Relaxed crystal structures

Hg4CdSe5 (I-4m2), relaxed in r2SCAN:
{"group": "I-4m2", "cell": {"a": 4.366, "c": 30.856}, "sites": [["Hg", "4e", 0, 0, 0.1998], ["Hg", "4e", 0, 0, 0.4006], ["Cd", "2a", 0, 0, 0], ["Se", "2c", 0, 0.5, 0.25], ["Se", "4f", 0, 0.5, 0.0491], ["Se", "4f", 0, 0.5, 0.6496]]}

Hg4CdSe5 (I-4), relaxed in r2SCAN:
{"group": "I-4", "cell": {"a": 9.76, "c": 6.174}, "sites": [["Cd", "2a", 0, 0, 0], ["Hg", "8g", 0.2004, 0.3999, 0.0002], ["Se", "2c", 0, 0.5, 0.25], ["Se", "8g", 0.1991, 0.9008, 0.2483]]}

Hg2CdSeS2 (Cm), relaxed in r2SCAN:
{"group": "Cm", "cell": {"a": 14.057, "b": 4.24, "c": 5.989, "beta": 115.17}, "sites": [["Cd", "2a", 0, 0, 0], ["Hg", "2a", 0.3441, 0, 0.3457], ["Hg", "2a", 0.6718, 0, 0.6955], ["Se", "2a", 0.171, 0, 0.4259], ["S", "2a", 0.5041, 0, 0.7674], ["S", "2a", 0.8409, 0, 0.0987]]}
